Relaxed structures: Fm-3m SrF2(111) on P63/mmc GaS(0001)

7 cells of SrF2(111) on 9 of GaS(0001), with [12-3] along [11-20]; the film is strained by −0.6% and −0.6% in the plane and +0.6% along its normal. The learned potential PET-MAD placed the film on the substrate, for up to three pairs of terminations. DFT then relaxed up to 6 Å on each side of the interface, with the rest of the substrate held and the rest of the film rigid, and the same atoms of each slab alone.

The interface (84 F, 54 Ga, 54 S and 42 Sr atoms), relaxed in r2SCAN+rVV10:
234
Lattice="10.7352 0 0 -5.3676 9.2969 0 0 0 56" pbc="T T F"
S 0 2.069 7.367
S 3.579 2.069 7.367
S 7.157 2.069 7.367
S -1.789 5.168 7.367
S 1.789 5.168 7.367
S 5.368 5.168 7.367
S -3.578 8.267 7.367
S 0 8.267 7.367
S 3.578 8.267 7.367
Ga 1.789 1.036 8.448
Ga 5.368 1.036 8.448
Ga 8.946 1.036 8.448
Ga 0 4.135 8.448
Ga 3.578 4.135 8.448
Ga 7.157 4.135 8.448
Ga -1.789 7.234 8.448
Ga 1.789 7.234 8.448
Ga 5.368 7.234 8.448
Ga 1.791 1.032 10.893
Ga 5.369 1.032 10.893
Ga 8.948 1.032 10.893
Ga 0.002 4.131 10.893
Ga 3.58 4.131 10.893
Ga 7.159 4.131 10.893
Ga -1.787 7.23 10.893
Ga 1.791 7.23 10.893
Ga 5.369 7.23 10.893
S 0 2.066 11.97
S 3.578 2.066 11.97
S 7.157 2.066 11.97
S -1.789 5.165 11.97
S 1.789 5.165 11.97
S 5.368 5.165 11.97
S -3.578 8.264 11.97
S 0 8.264 11.97
S 3.578 8.264 11.97
S 1.789 1.033 15.121
S 5.368 1.033 15.121
S 8.946 1.033 15.121
S 0 4.132 15.121
S 3.578 4.132 15.121
S 7.157 4.132 15.121
S -1.789 7.231 15.121
S 1.789 7.231 15.121
S 5.368 7.231 15.121
Ga 0 2.066 16.194
Ga 3.578 2.066 16.194
Ga 7.157 2.066 16.194
Ga -1.789 5.165 16.194
Ga 1.789 5.165 16.194
Ga 5.368 5.165 16.194
Ga -3.578 8.264 16.194
Ga 0 8.264 16.194
Ga 3.578 8.264 16.194
Ga 0 2.066 18.632
Ga 3.578 2.066 18.632
Ga 7.157 2.066 18.632
Ga -1.789 5.165 18.632
Ga 1.789 5.165 18.632
Ga 5.368 5.165 18.632
Ga -3.578 8.264 18.632
Ga 0 8.264 18.632
Ga 3.578 8.264 18.632
S 1.789 1.033 19.705
S 5.368 1.033 19.705
S 8.946 1.033 19.705
S 0 4.132 19.705
S 3.578 4.132 19.705
S 7.157 4.132 19.705
S -1.789 7.231 19.705
S 1.789 7.231 19.705
S 5.368 7.231 19.705
S 0 2.066 22.856
S 3.578 2.066 22.856
S 7.157 2.066 22.856
S -1.789 5.165 22.856
S 1.789 5.165 22.856
S 5.368 5.165 22.856
S -3.578 8.264 22.856
S 0 8.264 22.856
S 3.578 8.264 22.856
Ga 1.793 1.031 23.936
Ga 5.366 1.038 23.922
Ga 8.95 1.032 23.916
Ga 0 4.131 23.936
Ga 3.577 4.134 23.94
Ga 7.159 4.137 23.931
Ga -1.792 7.23 23.935
Ga 1.783 7.228 23.92
Ga 5.369 7.227 23.93
Ga 8.961 1.021 26.338
Ga 1.76 7.228 26.348
Ga 1.802 1.023 26.379
Ga 5.371 1.057 26.352
Ga 0.002 4.122 26.38
Ga 3.573 4.138 26.386
Ga 7.17 4.144 26.371
Ga -1.796 7.235 26.38
Ga 5.363 7.216 26.369
S 0.008 2.042 27.437
S 7.188 2.067 27.407
S 3.554 8.247 27.402
S -0.011 8.299 27.425
S 3.585 2.074 27.455
S -1.773 5.169 27.46
S 1.776 5.174 27.452
S 5.372 5.154 27.459
S -3.594 8.253 27.458
F 2.607 0.6 30.23
F 3.382 4.583 30.226
F 7.204 5.921 30.22
F 6.413 1.922 30.31
F -0.474 3.277 30.252
F 0.319 7.215 30.273
F 4.16 8.589 30.318
Sr 4.9 0.15 31.075
Sr 8.739 1.497 31.084
Sr 1.841 2.818 31.056
Sr 5.668 4.15 31.063
Sr -1.232 5.471 31.06
Sr 2.614 6.793 31.076
Sr -4.284 8.131 31.063
F 0.316 1.061 31.914
F 4.125 2.374 31.915
F 7.968 3.711 31.914
F 1.081 5.021 31.914
F 4.913 6.352 31.914
F -1.996 7.683 31.913
F 1.837 9.007 31.915
F 4.904 0.159 33.545
F 8.74 1.49 33.546
F 1.839 2.817 33.542
F 5.671 4.144 33.543
F -1.228 5.472 33.542
F 2.608 6.798 33.545
F -4.293 8.13 33.542
Sr 0.309 1.047 34.397
Sr 4.138 2.375 34.396
Sr 7.972 3.704 34.399
Sr 1.072 5.028 34.397
Sr 4.908 6.359 34.399
Sr -1.995 7.685 34.4
Sr 1.839 9.013 34.399
F 2.606 0.603 35.238
F 6.44 1.931 35.238
F -0.461 3.259 35.238
F 3.373 4.587 35.238
F 7.207 5.915 35.238
F 0.306 7.243 35.238
F 4.14 8.572 35.238
F 0.307 1.047 36.897
F 4.141 2.375 36.897
F 7.975 3.703 36.897
F 1.074 5.031 36.897
F 4.908 6.359 36.897
F -1.994 7.687 36.897
F 1.84 9.015 36.897
Sr 2.607 0.604 37.745
Sr 6.441 1.932 37.745
Sr -0.46 3.26 37.745
Sr 3.374 4.588 37.745
Sr 7.208 5.916 37.745
Sr 0.307 7.244 37.745
Sr 4.14 8.572 37.745
F 4.906 0.16 38.593
F 8.74 1.488 38.593
F 1.839 2.816 38.593
F 5.673 4.144 38.593
F -1.228 5.473 38.593
F 2.606 6.801 38.593
F -4.295 8.129 38.593
F 2.607 0.604 40.252
F 6.441 1.932 40.252
F -0.46 3.26 40.252
F 3.374 4.588 40.252
F 7.208 5.916 40.252
F 0.307 7.245 40.252
F 4.141 8.573 40.252
Sr 4.907 0.161 41.1
Sr 8.741 1.489 41.1
Sr 1.84 2.817 41.1
Sr 5.674 4.145 41.1
Sr -1.227 5.473 41.1
Sr 2.607 6.802 41.1
Sr -4.294 8.13 41.1
F 0.306 1.045 41.948
F 4.14 2.373 41.948
F 7.974 3.702 41.948
F 1.072 5.03 41.948
F 4.906 6.358 41.948
F -1.995 7.686 41.948
F 1.839 9.014 41.948
F 4.908 0.161 43.607
F 8.742 1.489 43.607
F 1.84 2.817 43.607
F 5.674 4.146 43.607
F -1.227 5.474 43.607
F 2.607 6.802 43.607
F -4.294 8.13 43.607
Sr 0.305 1.046 44.457
Sr 4.139 2.375 44.457
Sr 7.973 3.703 44.457
Sr 1.072 5.031 44.457
Sr 4.906 6.359 44.457
Sr -1.995 7.687 44.457
Sr 1.839 9.015 44.457
F 2.607 0.604 45.309
F 6.441 1.932 45.309
F -0.46 3.26 45.309
F 3.374 4.588 45.309
F 7.208 5.916 45.309
F 0.307 7.244 45.309
F 4.141 8.572 45.309
F 0.31 1.045 46.942
F 4.144 2.373 46.942
F 7.978 3.701 46.942
F 1.077 5.029 46.942
F 4.911 6.357 46.942
F -1.99 7.685 46.942
F 1.844 9.013 46.942
Sr 2.608 0.601 47.793
Sr 6.442 1.929 47.793
Sr -0.459 3.257 47.793
Sr 3.375 4.586 47.793
Sr 7.209 5.914 47.793
Sr 0.308 7.242 47.793
Sr 4.142 8.57 47.793
F 4.91 0.159 48.626
F 8.744 1.487 48.626
F 1.843 2.816 48.626
F 5.677 4.144 48.626
F -1.224 5.472 48.626
F 2.61 6.8 48.626
F -4.292 8.128 48.626

The strained slab of Fm-3m SrF2(111) alone (84 F and 42 Sr atoms), relaxed in r2SCAN+rVV10:
126
Lattice="10.7352 0 0 -5.3676 9.2969 0 0 0 32" pbc="T T F"
F 2.609 0.603 6.795
F 6.443 1.931 6.795
F -0.459 3.26 6.795
F 3.375 4.588 6.795
F 7.209 5.916 6.795
F 0.308 7.244 6.795
F 4.142 8.572 6.795
Sr 4.907 0.161 7.628
Sr 8.741 1.489 7.628
Sr 1.84 2.817 7.628
Sr 5.674 4.146 7.628
Sr -1.227 5.474 7.628
Sr 2.607 6.802 7.628
Sr -4.295 8.13 7.628
F 0.306 1.046 8.482
F 4.14 2.374 8.482
F 7.974 3.702 8.482
F 1.073 5.03 8.482
F 4.907 6.358 8.482
F -1.994 7.686 8.482
F 1.84 9.014 8.482
F 4.907 0.161 10.113
F 8.741 1.489 10.113
F 1.839 2.817 10.113
F 5.673 4.145 10.113
F -1.228 5.473 10.113
F 2.606 6.801 10.113
F -4.295 8.13 10.113
Sr 0.304 1.047 10.967
Sr 4.138 2.375 10.967
Sr 7.972 3.703 10.967
Sr 1.071 5.031 10.967
Sr 4.905 6.359 10.967
Sr -1.996 7.688 10.967
Sr 1.838 9.016 10.967
F 2.604 0.604 11.817
F 6.438 1.932 11.817
F -0.463 3.26 11.817
F 3.371 4.588 11.817
F 7.205 5.917 11.817
F 0.304 7.245 11.817
F 4.138 8.573 11.817
F 0.305 1.048 13.477
F 4.139 2.376 13.477
F 7.973 3.704 13.477
F 1.072 5.032 13.477
F 4.906 6.361 13.477
F -1.995 7.689 13.477
F 1.839 9.017 13.477
Sr 2.605 0.605 14.324
Sr 6.439 1.933 14.324
Sr -0.462 3.261 14.324
Sr 3.372 4.589 14.324
Sr 7.206 5.917 14.324
Sr 0.305 7.246 14.324
Sr 4.139 8.574 14.324
F 4.905 0.161 15.172
F 8.739 1.49 15.172
F 1.837 2.818 15.172
F 5.671 4.146 15.172
F -1.23 5.474 15.172
F 2.604 6.802 15.172
F -4.297 8.13 15.172
F 2.605 0.605 16.831
F 6.439 1.933 16.831
F -0.462 3.262 16.831
F 3.372 4.59 16.831
F 7.206 5.918 16.831
F 0.305 7.246 16.831
F 4.139 8.574 16.831
Sr 4.905 0.162 17.679
Sr 8.739 1.49 17.679
Sr 1.838 2.819 17.679
Sr 5.672 4.147 17.679
Sr -1.229 5.475 17.679
Sr 2.605 6.803 17.679
Sr -4.296 8.131 17.679
F 0.304 1.047 18.527
F 4.138 2.375 18.527
F 7.972 3.703 18.527
F 1.071 5.031 18.527
F 4.905 6.359 18.527
F -1.997 7.687 18.527
F 1.837 9.016 18.527
F 4.906 0.163 20.186
F 8.74 1.491 20.186
F 1.839 2.819 20.186
F 5.673 4.147 20.186
F -1.229 5.475 20.186
F 2.605 6.803 20.186
F -4.296 8.132 20.186
Sr 0.303 1.048 21.036
Sr 4.137 2.376 21.036
Sr 7.971 3.704 21.036
Sr 1.07 5.032 21.036
Sr 4.904 6.36 21.036
Sr -1.997 7.689 21.036
Sr 1.837 9.017 21.036
F 2.605 0.605 21.888
F 6.439 1.933 21.888
F -0.462 3.261 21.888
F 3.372 4.59 21.888
F 7.206 5.918 21.888
F 0.305 7.246 21.888
F 4.139 8.574 21.888
F 0.308 1.046 23.521
F 4.142 2.374 23.521
F 7.976 3.702 23.521
F 1.075 5.03 23.521
F 4.909 6.359 23.521
F -1.992 7.687 23.521
F 1.842 9.015 23.521
Sr 2.607 0.603 24.372
Sr 6.44 1.931 24.372
Sr -0.461 3.259 24.372
Sr 3.373 4.587 24.372
Sr 7.207 5.915 24.372
Sr 0.306 7.243 24.372
Sr 4.14 8.571 24.372
F 4.908 0.161 25.205
F 8.742 1.489 25.205
F 1.841 2.817 25.205
F 5.675 4.145 25.205
F -1.226 5.473 25.205
F 2.608 6.801 25.205
F -4.293 8.13 25.205
